Relaxed structures from a DFT study of interstitial H in amorphous In-Ga oxide (In:Ga = 2:1)

They can include metastable forms and reference structures, such as a clean host or a free molecule. Learned potentials proposed many of the starting structures, and made any amorphous part.

A periodic cell (Ga24HIn48O108, charge +1), relaxed in r2SCAN:
181
Lattice="13.2815 0 0 0 13.2815 0 0 0 13.2815" pbc="T T T"
O 8.267 4.835 0.142
O 10.083 8.409 0.12
O 12.675 9.11 0.109
Ga 7.038 12.036 0.144
O 3.223 0.586 0.161
In 8.604 1.5 0.245
O 5.427 3.859 0.235
In 9.754 6.275 0.223
Ga 1.704 1.661 0.275
In 0.118 11.094 0.254
O 8.814 12.685 0.304
In 3.589 11.932 0.378
In 11.983 0.803 0.506
In 4.878 1.82 0.516
O 7.082 7.593 0.537
In 3.254 4.891 0.579
In 3.299 8.6 0.609
O 0.026 2.434 0.728
Ga 12.748 4.221 0.695
O 4.442 6.648 0.72
O 2.143 10.587 0.926
O 2.852 2.9 1.214
O 5.457 12.085 1.168
O 10.417 1.822 1.339
Ga 6.952 4.249 1.281
In 8.468 8.832 1.497
O 11.68 12.289 1.566
O 7.593 2.566 1.739
O 12.927 6.904 1.7
O 7.644 10.759 1.657
In 11.695 8.71 1.934
O 4.79 9.194 1.873
H 0.501 7.235 2.068
In 9.546 11.83 2.135
O 11.983 4.327 2.347
O 9.874 6.864 2.264
In 5.659 7.307 2.37
O 2.103 8.073 2.379
O 2.613 5.136 2.525
O 13.139 10.367 2.502
O 5.043 1.439 2.564
O 6.724 5.452 2.645
O 10.026 9.754 2.663
In 5.756 10.783 2.791
In 1.907 10.105 2.991
In 10.729 2.827 3.108
Ga 2.747 3.296 3.148
O 8.78 0.151 3.232
In 6.994 1.174 3.204
O 7.32 8.219 3.335
Ga 12.377 11.886 3.32
O 2.303 1.331 3.402
In 11.49 5.966 3.489
Ga 2.671 6.695 3.475
O 3.574 11.39 3.578
In 8.37 6.318 3.722
In 3.96 0.142 3.774
O 9.668 4.634 3.918
O 4.419 6.922 4.036
O 11.904 7.988 4.012
O 6.146 12.617 4.008
O 12.275 1.671 4.059
O 10.732 11.718 4.15
O 1.242 3.425 4.266
O 4.221 3.709 4.292
O 0.484 12.511 4.33
Ga 0.812 1.493 4.45
O 1.388 6.516 4.784
O 5.794 10.061 4.777
O 6.926 2.418 4.871
In 10.564 9.543 4.859
O 9.957 2.183 5.032
O 1.864 9.717 5.027
In 9.652 0.029 5.09
Ga 7.345 8.904 5.149
O 12.304 5.187 5.312
In 5.135 5.424 5.295
O 9.058 7.806 5.254
Ga 5.147 2.517 5.355
Ga 0.856 4.812 5.36
In 8.509 3.672 5.478
O 7.262 5.473 5.48
O 8.201 10.582 5.485
Ga 6.689 11.76 5.542
In 0.273 8.176 5.564
O 12.624 10.064 5.619
O 4.43 0.891 5.682
In 3.762 10.604 5.663
Ga 0.729 11.237 5.724
Ga 11.81 1.881 5.907
O 0.424 1.506 6.293
O 11.127 0.277 6.5
O 8.116 12.845 6.544
O 2.223 11.945 6.586
O 5.101 3.644 6.827
O 3.818 5.993 6.82
O 6.803 8.164 6.786
O 9.753 5.05 6.946
Ga 11.501 5.665 6.903
O 11.914 7.509 6.885
O 10.306 10.034 6.905
O 5.343 11.664 6.861
O 4.105 9.1 6.974
O 1.298 4.398 7.088
In 8.308 6.692 7.074
O 11.648 3.199 7.26
Ga 8.877 11.1 7.297
Ga 3.192 7.61 7.414
O 1.384 7.86 7.41
O 8.318 2.827 7.506
In 1.267 0.222 7.739
In 4.68 0.189 7.709
In 3.25 4.224 7.883
Ga 10.982 8.744 7.955
O 13.112 11.939 8.042
O 2.978 1.343 8.114
Ga 9.975 3.438 8.128
In 5.842 9.568 8.074
In 8.317 0.735 8.371
O 6.223 1.373 8.528
In 0.071 3.365 8.528
In 6.494 3.554 8.454
O 9.633 7.609 8.524
O 7.634 10.546 8.522
In 11.486 13.214 8.487
O 12.264 5.503 8.617
O 7.271 5.587 8.583
O 9.705 12.154 8.706
In 0.101 7.27 8.933
O 10.205 1.61 8.979
O 3.916 7.466 9.146
O 13.156 1.206 9.233
O 12.331 9.126 9.163
O 2.026 3.411 9.443
O 4.741 4.469 9.406
In 5.648 6.46 9.502
O 4.856 10.428 9.648
In 0.304 10.785 9.699
O 9.925 4.133 9.846
O 4.342 13.091 9.912
O 2.155 9.97 9.995
O 6.599 8.35 10.064
In 2.952 1.494 10.224
O 7.87 0.048 10.314
O 1.379 6.433 10.322
In 8.593 7.945 10.272
In 8.393 11.354 10.335
Ga 3.366 11.46 10.286
O 1.665 12.688 10.289
O 6.763 3.204 10.605
O 12.63 3.772 10.621
In 11.315 5.515 10.651
In 2.766 8.056 10.718
O 9.583 9.705 10.741
In 6.12 1.006 10.774
In 10.943 2.37 10.815
Ga 0.357 0.503 11.176
In 1.445 4.423 11.168
O 12.159 7.367 11.154
Ga 5.05 4.037 11.334
O 9.328 6.305 11.336
Ga 5.521 9.895 11.276
In 8.271 4.391 11.356
O 4.491 2.206 11.461
O 6.146 5.722 11.461
O 12.563 11.009 11.511
O 11.847 0.729 11.664
O 1.48 1.982 11.679
In 11.328 9.263 11.732
O 3.406 4.826 11.821
O 6.967 10.885 11.916
O 9.289 2.608 11.975
O 4.667 8.377 11.995
O 4.003 10.947 11.96
O 1.917 7.982 12.57
Ga 5.767 7.018 12.696
In 0.113 7.038 12.837
O 6.546 0.707 12.878
O 11.536 5.246 12.904
O 0.96 5.062 13.166
O 0.601 13.156 13.166

A periodic cell (Ga24HIn48O108, charge +1), relaxed in HSE06:
181
Lattice="13.2815 0 0 0 13.2815 0 0 0 13.2815" pbc="T T T"
O 8.25 4.834 0.128
O 10.075 8.391 0.147
O 12.667 9.131 0.119
Ga 7.037 12.045 0.149
O 3.221 0.606 0.197
In 9.749 6.261 0.216
In 0.121 11.095 0.248
In 8.625 1.501 0.266
Ga 1.709 1.69 0.269
O 5.414 3.845 0.257
O 8.798 12.699 0.338
In 3.575 11.956 0.379
In 11.995 0.804 0.511
In 4.895 1.808 0.522
O 7.077 7.611 0.541
In 3.299 4.876 0.586
In 3.314 8.602 0.627
O 0.024 2.442 0.71
Ga 12.718 4.229 0.668
O 4.445 6.66 0.709
O 2.15 10.606 0.931
O 5.448 12.048 1.149
O 2.846 2.912 1.23
Ga 6.952 4.241 1.279
O 10.435 1.814 1.365
In 8.469 8.828 1.513
O 11.67 12.297 1.569
O 7.58 2.551 1.73
O 12.921 6.916 1.651
O 7.651 10.752 1.667
In 11.702 8.711 1.933
O 4.797 9.19 1.886
H 0.488 7.217 2.042
In 9.538 11.828 2.15
O 11.99 4.342 2.342
O 9.862 6.831 2.26
In 5.671 7.306 2.364
O 2.112 8.084 2.375
O 2.629 5.145 2.51
O 13.148 10.367 2.491
O 5.06 1.404 2.557
O 6.739 5.459 2.626
O 10.038 9.751 2.664
In 5.754 10.786 2.792
In 1.915 10.114 2.982
In 10.761 2.836 3.117
In 7 1.172 3.217
Ga 2.762 3.313 3.156
O 8.77 0.133 3.255
O 7.322 8.209 3.338
Ga 12.37 11.874 3.305
O 2.325 1.355 3.448
In 11.473 5.96 3.491
Ga 2.677 6.701 3.463
O 3.568 11.405 3.601
In 8.369 6.309 3.721
In 3.967 0.147 3.789
O 9.674 4.63 3.928
O 4.428 6.903 4.017
O 11.905 7.975 3.993
O 6.149 12.614 4.009
O 12.305 1.721 4.088
O 10.732 11.714 4.152
O 1.278 3.456 4.296
O 4.252 3.719 4.281
O 0.477 12.49 4.308
Ga 0.836 1.55 4.483
O 1.393 6.526 4.773
O 5.79 10.065 4.77
O 6.933 2.427 4.866
In 10.576 9.527 4.854
O 9.967 2.178 5.02
O 1.88 9.71 5.007
In 9.662 0.029 5.095
Ga 7.342 8.906 5.148
O 9.054 7.799 5.245
O 12.307 5.199 5.316
In 5.141 5.428 5.291
Ga 5.158 2.529 5.357
Ga 0.857 4.838 5.377
In 8.522 3.663 5.479
O 7.263 5.459 5.464
O 8.184 10.581 5.501
Ga 6.681 11.756 5.545
In 0.28 8.168 5.555
O 12.637 10.043 5.61
O 4.446 0.905 5.683
In 3.766 10.601 5.68
Ga 0.744 11.216 5.67
Ga 11.816 1.882 5.923
O 0.428 1.495 6.313
O 11.122 0.288 6.51
O 8.134 12.845 6.546
O 2.187 11.915 6.596
O 5.088 3.644 6.833
O 3.824 5.996 6.807
O 6.805 8.161 6.775
O 5.326 11.689 6.848
Ga 11.498 5.662 6.908
O 11.923 7.501 6.864
O 10.307 10.019 6.891
O 9.753 5.046 6.952
O 4.122 9.108 6.998
O 1.297 4.409 7.103
In 8.298 6.687 7.06
O 11.652 3.199 7.276
Ga 8.882 11.093 7.292
Ga 3.21 7.612 7.413
O 1.399 7.838 7.39
O 8.327 2.824 7.507
In 4.683 0.207 7.707
In 1.247 0.187 7.752
In 3.252 4.249 7.884
Ga 10.992 8.727 7.936
O 2.953 1.3 8.124
Ga 9.975 3.437 8.138
In 5.862 9.533 8.11
O 13.08 11.945 8.118
In 8.315 0.731 8.365
In 6.493 3.552 8.446
O 6.228 1.382 8.524
In 0.082 3.343 8.531
O 7.242 5.571 8.537
O 9.622 7.616 8.495
O 7.629 10.553 8.512
In 11.47 13.221 8.495
O 12.251 5.526 8.628
O 9.705 12.143 8.707
In 0.124 7.251 8.9
O 10.197 1.605 8.994
O 13.154 1.21 9.232
O 3.897 7.423 9.154
O 12.343 9.074 9.153
O 2.034 3.428 9.441
O 4.739 4.466 9.4
In 5.653 6.445 9.5
O 4.842 10.413 9.657
In 0.271 10.752 9.718
O 9.939 4.123 9.861
O 4.35 13.096 9.896
O 6.618 8.306 9.986
O 2.143 9.989 9.981
In 2.956 1.497 10.215
In 8.6 7.927 10.246
O 7.844 0.024 10.282
In 8.386 11.34 10.317
Ga 3.348 11.485 10.265
O 1.671 12.7 10.294
O 1.351 6.488 10.364
O 6.767 3.224 10.599
O 12.64 3.773 10.598
In 11.321 5.509 10.671
In 2.781 8.102 10.704
In 6.127 1.01 10.768
In 10.951 2.372 10.819
O 9.555 9.688 10.768
Ga 0.367 0.511 11.178
In 1.441 4.45 11.155
O 12.112 7.357 11.234
Ga 5.041 4.038 11.316
O 9.308 6.296 11.324
Ga 5.48 9.973 11.314
O 4.503 2.201 11.439
In 8.293 4.362 11.365
O 6.104 5.733 11.464
O 12.541 10.975 11.516
O 11.864 0.751 11.675
O 1.496 1.974 11.674
O 3.389 4.79 11.838
In 11.29 9.251 11.774
O 6.963 10.907 11.912
O 3.974 11.003 11.949
O 9.29 2.574 11.974
O 4.691 8.418 11.996
O 1.947 8.053 12.557
Ga 5.772 7.043 12.691
In 0.169 7.09 12.813
O 6.54 0.703 12.871
O 11.437 5.131 12.881
O 0.91 5.09 13.127
O 0.595 13.144 13.165

A periodic cell (Ga24HIn48O108, charge -1), relaxed in r2SCAN:
181
Lattice="13.2815 0 0 0 13.2815 0 0 0 13.2815" pbc="T T T"
O 5.657 3.814 0.142
O 12.615 9.298 0.134
O 8.401 4.939 0.212
In 10.09 6.281 0.24
Ga 7.084 12.031 0.21
In 8.694 1.464 0.308
Ga 1.816 1.851 0.291
O 8.862 12.642 0.339
O 3.22 0.673 0.354
H 1.923 6.895 0.415
In 12.111 0.573 0.491
In 4.942 1.889 0.541
In 3.611 12.012 0.459
Ga 12.572 4.006 0.572
In 2.914 5.114 0.605
O 6.943 7.696 0.577
O 4.367 6.688 0.711
In 3.157 8.607 0.662
O 0.084 2.259 0.781
O 2.201 10.678 1.061
O 10.58 1.83 1.207
O 2.931 3.064 1.238
O 5.488 12.074 1.208
Ga 7.077 4.286 1.284
O 12.162 6.822 1.256
In 8.512 8.739 1.521
O 7.671 10.717 1.699
O 7.747 2.604 1.804
O 11.615 12.384 1.823
O 4.737 9.225 1.859
In 11.879 8.798 2.007
In 9.573 11.766 2.191
O 11.978 4.244 2.284
O 9.661 6.884 2.257
In 5.621 7.336 2.354
O 2.105 8.225 2.506
O 5.124 1.482 2.58
O 2.543 5.206 2.627
O 6.662 5.446 2.65
O 10.086 9.711 2.667
O 13.125 10.317 2.837
In 5.774 10.735 2.816
In 10.739 2.754 3.057
In 1.891 10.234 3.118
O 8.865 0.17 3.221
In 7.071 1.18 3.214
Ga 2.784 3.356 3.179
In 11.45 5.963 3.315
O 2.356 1.358 3.423
O 7.26 8.232 3.381
Ga 2.635 6.795 3.519
Ga 12.375 11.889 3.454
In 8.311 6.297 3.732
O 3.602 11.441 3.658
In 4.028 0.175 3.771
O 9.675 4.625 3.875
O 11.947 7.92 3.999
O 6.213 12.621 4.006
O 12.337 1.691 4.081
O 4.407 6.962 4.056
O 1.311 3.421 4.331
O 4.271 3.746 4.294
O 10.718 11.644 4.301
Ga 0.867 1.49 4.497
O 0.475 12.54 4.488
O 5.783 10.085 4.822
O 6.992 2.424 4.877
O 1.433 6.55 4.89
In 10.591 9.477 4.886
O 9.991 2.169 4.994
In 9.668 0.014 5.118
O 12.302 5.132 5.208
Ga 7.335 8.905 5.173
O 1.877 9.787 5.167
Ga 5.218 2.556 5.338
In 5.146 5.465 5.294
O 9.049 7.801 5.265
Ga 0.853 4.832 5.357
In 8.576 3.676 5.478
O 7.267 5.457 5.484
O 8.193 10.579 5.527
In 0.282 8.188 5.564
Ga 6.697 11.764 5.566
O 4.501 0.932 5.67
O 12.625 10.024 5.782
In 3.777 10.647 5.755
Ga 11.836 1.906 5.892
Ga 0.693 11.276 5.908
O 0.463 1.557 6.354
O 11.128 0.338 6.533
O 8.143 12.853 6.566
O 2.285 11.999 6.681
O 5.156 3.651 6.829
Ga 11.511 5.593 6.813
O 11.878 7.43 6.772
O 6.799 8.149 6.796
O 9.751 5.024 6.932
O 3.869 5.984 6.87
O 5.363 11.719 6.887
O 4.142 9.112 7.048
O 10.277 9.933 6.954
O 1.308 4.457 7.107
In 8.297 6.672 7.077
O 11.652 3.233 7.236
Ga 8.903 11.078 7.312
Ga 3.223 7.606 7.423
O 8.366 2.807 7.505
O 1.413 7.883 7.451
In 4.766 0.277 7.699
In 1.378 0.283 7.799
In 3.288 4.141 7.86
Ga 10.958 8.578 7.918
O 13.149 11.958 7.864
O 3.09 1.516 8.077
Ga 9.997 3.419 8.164
In 5.884 9.509 8.171
In 8.386 0.735 8.391
In 0.089 3.325 8.483
In 6.532 3.565 8.486
O 7.62 10.597 8.529
In 11.524 13.244 8.501
O 6.313 1.414 8.565
O 12.256 5.502 8.581
O 7.231 5.575 8.555
O 9.609 7.509 8.552
O 9.757 12.148 8.7
In 0.215 7.12 8.927
O 10.261 1.625 9.042
O 12.332 8.879 9.116
O 13.19 1.178 9.208
O 3.842 7.426 9.191
O 2.024 3.438 9.44
O 4.722 4.421 9.446
In 0.223 10.586 9.351
In 5.598 6.414 9.502
O 4.834 10.428 9.703
O 2.169 10.15 9.76
O 4.447 13.163 9.846
O 9.919 4.121 9.866
O 6.597 8.277 9.962
O 1.809 12.889 10.115
In 3.037 1.574 10.213
Ga 3.364 11.612 10.169
O 7.903 0.021 10.318
In 8.575 7.891 10.316
In 8.395 11.333 10.346
O 12.671 3.749 10.508
O 6.782 3.279 10.643
In 11.322 5.496 10.63
O 1.377 6.589 10.568
In 2.778 8.321 10.67
O 9.585 9.685 10.65
In 6.231 1.082 10.829
In 10.938 2.439 10.941
Ga 0.424 0.512 11.148
In 1.423 4.425 11.155
O 12.585 10.851 11.175
O 9.36 6.285 11.339
O 12.095 7.277 11.397
Ga 5.394 10.082 11.406
O 4.542 2.19 11.52
Ga 5.081 4.063 11.46
In 8.321 4.391 11.48
O 6.077 5.796 11.488
O 11.908 0.774 11.659
O 1.537 2 11.699
In 11.26 9.22 11.774
O 9.137 2.463 11.894
O 3.365 4.741 11.913
O 3.877 11.159 11.925
O 4.593 8.493 12.018
O 6.937 10.92 11.954
O 1.73 8.885 12.362
O 11.238 4.626 12.688
Ga 5.693 7.096 12.705
In 0.653 10.775 12.835
O 6.59 0.695 12.939
In 0.27 7.171 12.922
O 0.638 12.882 12.887
O 0.756 4.9 13.102
O 9.918 8.416 13.253

A periodic cell (Ga24HIn48O108, charge -1), relaxed in HSE06:
181
Lattice="13.2815 0 0 0 13.2815 0 0 0 13.2815" pbc="T T T"
O 5.658 3.794 0.132
O 8.399 4.924 0.186
In 10.068 6.277 0.243
O 12.606 9.283 0.151
Ga 7.075 12.041 0.201
In 8.72 1.468 0.318
Ga 1.831 1.896 0.287
O 3.22 0.7 0.376
In 3.589 12.042 0.442
O 8.843 12.659 0.367
In 12.125 0.576 0.505
In 4.965 1.876 0.536
H 1.888 6.893 0.451
Ga 12.577 4.017 0.575
In 2.9 5.129 0.605
O 6.935 7.698 0.579
O 4.35 6.707 0.704
In 3.168 8.621 0.671
O 0.087 2.265 0.766
O 2.212 10.688 1.055
O 10.59 1.816 1.249
O 2.928 3.09 1.25
O 5.469 12.047 1.178
Ga 7.078 4.278 1.264
O 12.158 6.836 1.296
In 8.503 8.737 1.523
O 7.668 10.713 1.697
O 7.726 2.585 1.779
O 11.602 12.393 1.83
O 4.746 9.218 1.866
In 11.877 8.803 2.027
In 9.561 11.768 2.196
O 11.987 4.258 2.289
O 9.65 6.87 2.256
In 5.624 7.332 2.348
O 2.128 8.242 2.509
O 5.137 1.458 2.565
O 2.554 5.223 2.625
O 6.68 5.453 2.616
O 10.083 9.714 2.654
O 13.136 10.313 2.826
In 5.766 10.744 2.803
In 10.776 2.767 3.075
In 1.9 10.245 3.108
O 8.843 0.144 3.247
In 7.073 1.185 3.221
Ga 2.805 3.383 3.188
In 11.442 5.971 3.317
O 7.258 8.218 3.38
Ga 12.368 11.874 3.448
O 2.376 1.389 3.459
Ga 2.643 6.808 3.518
In 8.305 6.291 3.728
O 3.59 11.466 3.67
In 4.035 0.19 3.781
O 9.679 4.629 3.884
O 4.417 6.946 4.046
O 11.927 7.927 4.011
O 6.206 12.624 3.998
O 12.367 1.737 4.104
O 4.302 3.763 4.29
O 10.714 11.632 4.3
O 1.347 3.456 4.358
Ga 0.891 1.551 4.52
O 0.463 12.521 4.474
O 5.777 10.093 4.803
O 6.996 2.437 4.87
O 1.427 6.567 4.878
In 10.584 9.472 4.882
O 10 2.166 4.985
In 9.676 0.011 5.119
O 1.888 9.787 5.145
O 12.306 5.146 5.216
Ga 7.323 8.905 5.166
Ga 5.228 2.574 5.345
In 5.145 5.476 5.307
O 9.037 7.798 5.259
Ga 0.854 4.858 5.375
In 8.586 3.673 5.475
O 7.262 5.449 5.47
O 8.171 10.577 5.535
In 0.282 8.191 5.566
Ga 6.684 11.763 5.554
O 4.512 0.953 5.668
O 12.637 10.017 5.788
In 3.776 10.654 5.757
Ga 11.847 1.903 5.905
Ga 0.708 11.26 5.867
O 0.47 1.548 6.364
O 11.134 0.335 6.523
O 8.156 12.851 6.56
O 2.252 11.976 6.693
O 5.136 3.655 6.842
Ga 11.508 5.587 6.821
O 11.894 7.419 6.775
O 6.79 8.145 6.783
O 9.749 5.02 6.933
O 3.864 5.997 6.87
O 10.271 9.926 6.936
O 5.342 11.753 6.858
O 1.305 4.464 7.122
In 8.283 6.67 7.063
O 4.154 9.127 7.051
O 11.658 3.227 7.248
Ga 8.895 11.07 7.304
Ga 3.236 7.624 7.434
O 1.426 7.877 7.438
O 8.366 2.808 7.504
In 4.758 0.292 7.695
In 1.353 0.257 7.814
In 3.285 4.176 7.875
Ga 10.962 8.574 7.898
O 13.125 11.954 7.93
O 3.061 1.476 8.086
Ga 9.996 3.416 8.161
In 5.889 9.478 8.192
In 8.373 0.728 8.378
In 0.097 3.312 8.492
In 6.526 3.565 8.486
O 7.207 5.567 8.52
O 9.592 7.527 8.519
O 7.61 10.589 8.518
In 11.511 13.231 8.487
O 6.308 1.422 8.557
O 12.245 5.509 8.593
O 9.75 12.134 8.693
In 0.218 7.111 8.89
O 10.249 1.603 9.026
O 12.337 8.858 9.096
O 13.171 1.181 9.207
O 3.866 7.447 9.198
O 2.029 3.443 9.441
O 4.725 4.426 9.449
In 0.209 10.562 9.37
In 5.604 6.404 9.511
O 4.836 10.424 9.706
O 2.156 10.145 9.779
O 4.443 13.159 9.832
O 9.952 4.096 9.871
O 6.626 8.242 9.928
O 1.806 12.891 10.12
In 3.035 1.568 10.207
Ga 3.357 11.613 10.158
O 7.879 0.002 10.285
In 8.593 7.877 10.296
In 8.385 11.319 10.325
O 12.682 3.748 10.513
O 1.395 6.59 10.509
O 6.8 3.29 10.639
In 11.343 5.483 10.653
In 2.774 8.317 10.673
O 9.568 9.674 10.68
In 6.229 1.078 10.815
In 10.961 2.401 10.899
In 1.433 4.458 11.138
Ga 0.438 0.498 11.169
O 12.582 10.792 11.193
O 9.365 6.267 11.312
O 12.106 7.266 11.427
Ga 5.374 10.121 11.421
O 4.552 2.187 11.49
Ga 5.082 4.063 11.467
In 8.365 4.353 11.472
O 6.033 5.809 11.494
O 11.927 0.775 11.678
O 1.551 1.98 11.699
In 11.247 9.195 11.795
O 9.193 2.449 11.909
O 3.354 4.719 11.929
O 6.934 10.935 11.943
O 3.867 11.192 11.919
O 4.597 8.52 12.015
O 1.744 8.865 12.38
O 11.243 4.661 12.712
Ga 5.68 7.116 12.705
In 0.646 10.745 12.844
O 6.584 0.69 12.917
O 0.623 12.841 12.889
In 0.247 7.178 12.971
O 0.753 4.904 13.086
O 9.898 8.391 13.254

A periodic cell (Ga24HIn48O108, charge +1), relaxed in r2SCAN:
181
Lattice="13.2815 0 0 0 13.2815 0 0 0 13.2815" pbc="T T T"
O 3.282 0.595 0.11
O 10.029 8.51 0.094
O 5.469 3.905 0.226
O 8.335 4.989 0.189
O 12.751 9.174 0.163
Ga 7.093 12.015 0.158
In 8.625 1.503 0.251
Ga 1.76 1.651 0.269
In 10.018 6.364 0.25
In 0.152 11.142 0.26
O 8.852 12.693 0.318
In 3.657 11.949 0.385
In 12.012 0.813 0.518
In 4.927 1.851 0.51
In 3.323 8.644 0.548
In 3.342 4.87 0.592
O 6.959 7.733 0.597
O 4.42 6.682 0.715
O 0.113 2.371 0.835
Ga 12.798 4.134 0.817
O 2.177 10.631 0.893
O 2.913 2.886 1.211
O 5.52 12.1 1.176
O 10.46 1.892 1.318
Ga 7.011 4.324 1.279
O 12.097 6.736 1.32
In 8.497 8.784 1.565
O 11.712 12.31 1.58
O 7.62 2.616 1.72
O 7.69 10.75 1.684
O 4.692 9.269 1.943
In 11.77 8.76 1.963
In 9.574 11.824 2.157
O 9.63 6.917 2.282
O 2.066 8.078 2.264
In 5.615 7.374 2.378
O 5.088 1.447 2.548
O 12.093 4.259 2.481
O 2.563 5.104 2.487
O 13.206 10.414 2.537
O 6.632 5.467 2.67
O 10.075 9.762 2.7
In 5.805 10.801 2.808
In 1.998 10.087 2.939
O 8.838 0.201 3.216
In 7.037 1.211 3.197
In 10.746 2.807 3.151
Ga 2.738 3.279 3.152
Ga 12.406 11.914 3.339
O 2.322 1.327 3.407
In 11.409 5.991 3.378
Ga 2.595 6.703 3.37
O 7.259 8.249 3.402
O 3.609 11.433 3.586
In 4.006 0.174 3.772
In 8.281 6.311 3.755
O 9.64 4.634 3.877
O 4.336 6.93 3.992
O 11.926 7.973 3.976
O 6.206 12.651 4.015
O 12.286 1.635 4.095
O 10.758 11.743 4.165
O 1.259 3.395 4.304
O 4.223 3.695 4.286
O 0.502 12.565 4.357
Ga 0.831 1.45 4.481
O 1.371 6.512 4.729
O 5.832 10.122 4.81
O 6.934 2.443 4.87
In 10.577 9.545 4.885
O 1.901 9.738 4.977
In 9.674 0.044 5.099
O 9.97 2.195 5.064
O 12.274 5.211 5.247
In 5.113 5.43 5.214
Ga 7.362 8.932 5.186
Ga 0.822 4.821 5.322
O 9.066 7.814 5.282
Ga 5.16 2.53 5.377
In 8.517 3.688 5.478
O 7.236 5.482 5.504
In 0.296 8.191 5.466
O 8.251 10.601 5.513
O 12.648 10.077 5.585
Ga 6.729 11.8 5.562
O 4.454 0.898 5.695
In 3.788 10.654 5.653
Ga 0.772 11.229 5.676
Ga 11.836 1.866 5.934
O 0.448 1.502 6.341
O 11.137 0.273 6.531
O 2.222 11.927 6.604
O 8.143 12.867 6.556
O 5.1 3.647 6.849
Ga 11.486 5.693 6.823
O 3.86 6.008 6.788
O 6.833 8.201 6.829
O 9.75 5.061 6.922
O 11.963 7.536 6.865
O 4.159 9.145 6.943
O 5.375 11.702 6.882
O 10.349 10.005 6.96
O 1.292 4.483 7.078
In 8.32 6.712 7.095
O 11.661 3.205 7.255
Ga 3.27 7.642 7.345
O 1.467 7.933 7.287
Ga 8.924 11.101 7.319
O 8.326 2.842 7.507
In 4.702 0.22 7.733
In 1.278 0.179 7.787
In 3.263 4.275 7.881
Ga 11.022 8.714 8.016
O 2.977 1.329 8.134
Ga 9.986 3.446 8.115
In 5.865 9.639 8.065
O 13.099 11.918 8.12
In 8.334 0.751 8.381
In 0.111 3.351 8.484
In 6.514 3.587 8.469
O 12.256 5.525 8.536
O 7.667 10.571 8.541
In 11.501 13.227 8.521
O 6.247 1.402 8.552
O 7.294 5.616 8.605
O 9.69 7.552 8.577
In 0.219 7.206 8.721
O 9.723 12.175 8.717
O 10.219 1.631 8.995
O 3.946 7.497 9.101
O 13.17 1.22 9.251
O 12.38 8.968 9.274
O 2.045 3.445 9.435
O 4.76 4.517 9.415
In 5.679 6.51 9.508
O 4.873 10.449 9.651
In 0.296 10.731 9.735
O 9.911 4.15 9.83
O 4.377 13.118 9.939
O 2.181 9.998 9.998
O 6.641 8.383 10.115
In 2.97 1.522 10.239
O 1.386 6.455 10.226
O 7.908 0.072 10.334
In 8.634 7.974 10.319
Ga 3.391 11.488 10.306
O 1.699 12.723 10.289
In 8.442 11.371 10.354
In 11.303 5.587 10.472
O 6.805 3.249 10.626
O 12.633 3.845 10.552
In 2.766 8.065 10.663
O 9.676 9.725 10.675
In 6.149 1.03 10.784
In 10.97 2.427 10.804
Ga 0.377 0.531 11.174
In 1.413 4.475 11.16
Ga 5.058 4.075 11.326
Ga 5.561 9.896 11.265
In 8.274 4.471 11.417
O 9.393 6.325 11.362
O 4.521 2.245 11.458
O 6.156 5.757 11.473
O 12.044 7.191 11.532
O 12.555 10.996 11.525
O 11.869 0.793 11.678
O 1.486 2.023 11.687
O 3.381 4.835 11.832
In 11.357 9.223 11.787
O 7.008 10.891 11.916
O 4.661 8.386 11.963
O 4.048 10.954 11.968
O 9.378 2.722 12.075
O 1.943 7.988 12.521
Ga 5.766 7.049 12.708
O 6.591 0.734 12.882
O 11.23 4.543 12.993
H 10.555 3.826 13.06
In 0.202 7.12 13.075
O 0.63 13.17 13.134
O 0.836 5.063 13.163
